Relaxed structures: Ta15Ru

One point defect at a time was put into Ta15Ru: Ta vacancy (site 1 of 4); Ta vacancy (site 3 of 4); Ta vacancy (site 4 of 4). The perfect cell has 32 atoms. Its lattice was held, and the atoms relaxed.

Ta15Ru (Pm-3m), relaxed in r2SCAN+D3(BJ):
{"group": "Pm-3m", "cell": {"a": 6.538}, "sites": [["Ru", "1b", 0.5, 0.5, 0.5], ["Ta", "1a", 0, 0, 0], ["Ta", "3c", 0, 0.5, 0.5], ["Ta", "3d", 0, 0, 0.5], ["Ta", "8g", 0.254, 0.254, 0.254]]}

A neutral Ta vacancy (site 1 of 4) in Ta15Ru (Pm-3m), 32-atom cell, relaxed in r2SCAN:
{"group": "Fm-3m", "cell": {"a": 13.135}, "sites": [["Ru", "8c", 0.25, 0.25, 0.25], ["Ta", "4b", 0, 0, 0.5], ["Ta", "24d", 0, 0.25, 0.25], ["Ta", "24e", 0, 0, 0.2564], ["Ta", "32f", 0.1184, 0.1184, 0.1184], ["Ta", "32f", 0.1302, 0.1302, 0.3698]]}

A neutral Ta vacancy (site 1 of 4) in Ta15Ru (Pm-3m), 32-atom cell, relaxed in PBEsol:
{"group": "Fm-3m", "cell": {"a": 13.046}, "sites": [["Ru", "8c", 0.25, 0.25, 0.25], ["Ta", "4b", 0, 0, 0.5], ["Ta", "24d", 0, 0.25, 0.25], ["Ta", "24e", 0, 0, 0.2558], ["Ta", "32f", 0.1195, 0.1195, 0.1195], ["Ta", "32f", 0.1295, 0.1295, 0.3705]]}

A neutral Ta vacancy (site 1 of 4) in Ta15Ru (Pm-3m), 32-atom cell, relaxed in r2SCAN+D3(BJ):
{"group": "Fm-3m", "cell": {"a": 13.076}, "sites": [["Ru", "8c", 0.25, 0.25, 0.25], ["Ta", "4b", 0, 0, 0.5], ["Ta", "24d", 0, 0.25, 0.25], ["Ta", "24e", 0, 0, 0.2564], ["Ta", "32f", 0.1183, 0.1183, 0.1183], ["Ta", "32f", 0.1302, 0.1302, 0.3698]]}

A neutral Ta vacancy (site 3 of 4) in Ta15Ru (Pm-3m), 32-atom cell, relaxed in r2SCAN:
{"group": "I4/mmm", "cell": {"a": 9.288, "c": 13.135}, "sites": [["Ru", "4c", 0, 0.5, 0], ["Ta", "2b", 0, 0, 0.5], ["Ta", "4d", 0, 0.5, 0.25], ["Ta", "4e", 0, 0, 0.2579], ["Ta", "8f", 0.25, 0.25, 0.25], ["Ta", "8h", 0.2456, 0.2456, 0.5], ["Ta", "16n", 0, 0.241, 0.1189], ["Ta", "16n", 0, 0.2591, 0.376]]}

A neutral Ta vacancy (site 3 of 4) in Ta15Ru (Pm-3m), 32-atom cell, relaxed in PBEsol:
{"group": "I4/mmm", "cell": {"a": 9.225, "c": 13.046}, "sites": [["Ru", "4c", 0, 0.5, 0], ["Ta", "2b", 0, 0, 0.5], ["Ta", "4d", 0, 0.5, 0.25], ["Ta", "4e", 0, 0, 0.2571], ["Ta", "8f", 0.25, 0.25, 0.25], ["Ta", "8h", 0.246, 0.246, 0.5], ["Ta", "16n", 0, 0.2415, 0.1193], ["Ta", "16n", 0, 0.2585, 0.3755]]}

A neutral Ta vacancy (site 3 of 4) in Ta15Ru (Pm-3m), 32-atom cell, relaxed in r2SCAN+D3(BJ):
{"group": "I4/mmm", "cell": {"a": 9.246, "c": 13.076}, "sites": [["Ru", "4c", 0, 0.5, 0], ["Ta", "2b", 0, 0, 0.5], ["Ta", "4d", 0, 0.5, 0.25], ["Ta", "4e", 0, 0, 0.2578], ["Ta", "8f", 0.25, 0.25, 0.25], ["Ta", "8h", 0.2456, 0.2456, 0.5], ["Ta", "16n", 0, 0.2405, 0.1187], ["Ta", "16n", 0, 0.2591, 0.3758]]}

A neutral Ta vacancy (site 4 of 4) in Ta15Ru (Pm-3m), 32-atom cell, relaxed in r2SCAN (doubtful: the result may have an error that comes from the set-up or the analysis):
{"group": "R3m", "cell": {"a": 9.288, "c": 22.751}, "sites": [["Ru", "3a", 0, 0, 0.2487], ["Ru", "3a", 0, 0, 0.7473], ["Ta", "3a", 0, 0, 0.1281], ["Ta", "3a", 0, 0, 0.3746], ["Ta", "3a", 0, 0, 0.5017], ["Ta", "3a", 0, 0, 0.6269], ["Ta", "3a", 0, 0, 0.9946], ["Ta", "9b", 0.0013, 0.5007, 0.3749], ["Ta", "9b", 0.0056, 0.5028, 0.7518], ["Ta", "9b", 0.007, 0.5035, 0.876], ["Ta", "9b", 0.0211, 0.5106, 0.5027], ["Ta", "9b", 0.1683, 0.3367, 0.3325], ["Ta", "9b", 0.1684, 0.3368, 0.4553], ["Ta", "9b", 0.1732, 0.3463, 0.9606], ["Ta", "9b", 0.1747, 0.3494, 0.5813]]}

A neutral Ta vacancy (site 4 of 4) in Ta15Ru (Pm-3m), 32-atom cell, relaxed in PBEsol (doubtful: the result may have an error that comes from the set-up or the analysis):
{"group": "R3m", "cell": {"a": 9.225, "c": 22.596}, "sites": [["Ru", "3a", 0, 0, 0.2487], ["Ru", "3a", 0, 0, 0.7477], ["Ta", "3a", 0, 0, 0.1276], ["Ta", "3a", 0, 0, 0.3749], ["Ta", "3a", 0, 0, 0.5021], ["Ta", "3a", 0, 0, 0.6268], ["Ta", "3a", 0, 0, 0.9945], ["Ta", "9b", 0.001, 0.5005, 0.375], ["Ta", "9b", 0.0059, 0.503, 0.8759], ["Ta", "9b", 0.0059, 0.503, 0.7517], ["Ta", "9b", 0.0198, 0.5099, 0.5023], ["Ta", "9b", 0.1681, 0.3362, 0.4558], ["Ta", "9b", 0.1684, 0.3367, 0.3326], ["Ta", "9b", 0.1727, 0.3453, 0.9602], ["Ta", "9b", 0.174, 0.3479, 0.5814]]}

A neutral Ta vacancy (site 4 of 4) in Ta15Ru (Pm-3m), 32-atom cell, relaxed in r2SCAN+D3(BJ) (doubtful: the result may have an error that comes from the set-up or the analysis):
{"group": "R3m", "cell": {"a": 9.246, "c": 22.648}, "sites": [["Ru", "3a", 0, 0, 0.2487], ["Ru", "3a", 0, 0, 0.7475], ["Ta", "3a", 0, 0, 0.1281], ["Ta", "3a", 0, 0, 0.3746], ["Ta", "3a", 0, 0, 0.5017], ["Ta", "3a", 0, 0, 0.6266], ["Ta", "3a", 0, 0, 0.9944], ["Ta", "9b", 0.0011, 0.5006, 0.3749], ["Ta", "9b", 0.0058, 0.5029, 0.7518], ["Ta", "9b", 0.0069, 0.5034, 0.876], ["Ta", "9b", 0.0224, 0.5112, 0.5028], ["Ta", "9b", 0.1683, 0.3367, 0.4552], ["Ta", "9b", 0.1685, 0.3371, 0.3324], ["Ta", "9b", 0.173, 0.346, 0.9607], ["Ta", "9b", 0.1748, 0.3496, 0.5812]]}
